Relaxed surfaces of Pd2GeGa (P21/m)

Miller indices refer to the conventional cell with roughly a = 5.8 Å, b = 3.5 Å, c = 6.4 Å, beta = 90.3°. A slab's termination, or an adsorbate's site, needn't be the most stable one. Unless it was free, the lattice is the bulk crystal's, which may come from another functional.

A (011) slab (8 Ga, 8 Ge and 16 Pd atoms), relaxed in r2SCAN:
32
Lattice="5.7982 0 0 0.0234 7.2903 0 0 0 25.2124" pbc="T T F"
Ge 1.867 0.857 7.311
Ga 1.066 4.49 7.558
Pd 5.794 2.291 8.024
Pd 2.952 5.984 8.056
Pd 2.836 2.953 8.331
Pd 0.105 6.675 8.264
Ge 4.018 0.841 8.947
Ga 4.687 4.466 9.03
Ga 1.051 2.876 10.231
Ge 1.819 6.513 10.193
Pd 5.751 0.685 10.937
Pd 2.938 4.375 10.977
Pd 2.894 1.358 11.196
Pd 0.046 5.019 11.277
Ge 4.007 6.521 12.041
Ga 4.72 2.835 12.079
Ga 1.102 1.304 13.134
Ge 1.838 4.907 13.171
Pd 5.799 6.409 13.936
Pd 2.928 2.78 14.017
Pd 2.907 7.054 14.235
Pd 0.071 3.453 14.275
Ga 4.771 1.262 14.981
Ge 4.026 4.916 15.019
Ga 1.158 6.963 16.182
Ge 1.804 3.297 16.265
Pd 2.986 1.185 16.881
Pd 5.74 4.753 16.948
Pd 0.028 1.847 17.188
Pd 2.893 5.444 17.156
Ga 4.779 6.939 17.654
Ge 3.955 3.281 17.901

A (10-1) slab (6 Ga, 6 Ge and 12 Pd atoms), relaxed in r2SCAN:
24
Lattice="3.3896 0 0 0 8.6919 0 0 0 26.1997" pbc="T T F"
Ge 2.542 5.948 7.209
Ga 2.542 2.155 7.823
Pd 0.847 4.089 7.89
Pd 2.542 8.29 8.124
Pd 0.847 1.456 9.615
Pd 2.542 5.68 9.664
Ga 0.847 7.621 9.848
Ge 0.847 3.93 10.412
Ge 2.542 1.812 11.465
Ga 2.542 6.822 12.037
Pd 0.847 0.032 12.243
Pd 2.542 4.314 12.275
Pd 0.847 6.229 13.925
Pd 2.542 1.818 13.956
Ga 0.847 3.72 14.163
Ge 0.847 0.038 14.735
Ge 2.542 6.612 15.787
Ga 2.542 2.921 16.352
Pd 0.847 4.862 16.536
Pd 2.542 0.394 16.585
Pd 0.847 2.252 18.075
Pd 2.542 6.453 18.31
Ga 0.847 8.387 18.376
Ge 0.847 4.594 18.991

A (010) slab (8 Ga, 8 Ge and 16 Pd atoms), relaxed in r2SCAN:
32
Lattice="5.7982 0 0 0.0234 6.4544 0 0 0 26.1436" pbc="T T F"
Ge 3.976 0.367 7.172
Ga 1.091 2.97 7.34
Pd 3.024 4.524 7.276
Pd 0.064 5.22 7.287
Pd 5.764 1.226 8.782
Pd 2.879 1.94 8.801
Ge 1.836 6.019 8.794
Ga 4.728 3.633 8.87
Ge 3.99 0.445 10.521
Ga 1.07 2.791 10.544
Pd 2.934 4.488 10.531
Pd 0.067 5.239 10.508
Pd 5.773 1.215 12.215
Pd 2.88 1.972 12.206
Ga 4.745 3.66 12.227
Ge 1.833 5.989 12.225
Ge 3.989 0.465 13.918
Ga 1.076 2.794 13.917
Pd 2.941 4.482 13.938
Pd 0.048 5.239 13.929
Pd 5.755 1.216 15.636
Pd 2.888 1.967 15.613
Ga 4.751 3.663 15.599
Ge 1.831 6.009 15.622
Ge 3.986 0.436 17.35
Ga 1.094 2.822 17.274
Pd 2.942 4.515 17.343
Pd 0.057 5.228 17.361
Ga 4.731 3.485 18.803
Pd 5.758 1.234 18.857
Pd 2.797 1.931 18.868
Ge 1.846 6.088 18.971

A (11-1) slab (8 Ga, 8 Ge and 16 Pd atoms), relaxed in r2SCAN:
32
Lattice="6.7163 0 0 -1.6905 7.0917 0 0 0 24.6336" pbc="T T F"
Pd 6.047 1.564 7.463
Ge 3.715 0.872 7.934
Pd 1.922 2.679 8.298
Ga -0.365 3.839 8.348
Ge 1.074 0.184 8.471
Ga 3.524 4.59 8.527
Pd 1.264 5.649 8.584
Pd 3.743 6.885 9.514
Pd 4.556 2.621 9.72
Ge 2.128 2.128 10.663
Pd 0.325 3.912 10.896
Ga 1.968 5.825 11.023
Pd -0.426 6.805 11.049
Ga 4.673 4.885 11.072
Ge 6.175 1.479 11.278
Pd 3.769 1.036 12.163
Pd 2.821 3.813 12.471
Ge 0.415 3.37 13.355
Pd 5.325 5.136 13.585
Ga 2.931 6.116 13.611
Ga 0.227 7.056 13.562
Pd 6.265 0.937 13.738
Ge 4.462 2.721 13.971
Pd 2.034 2.228 14.914
Pd 1.156 5.056 15.119
Pd 3.636 6.292 16.05
Ga 3.066 0.259 16.107
Ge 5.516 4.665 16.162
Ga 0.239 1.01 16.285
Pd 4.668 2.171 16.336
Ge 2.875 3.978 16.699
Pd 0.543 3.285 17.17
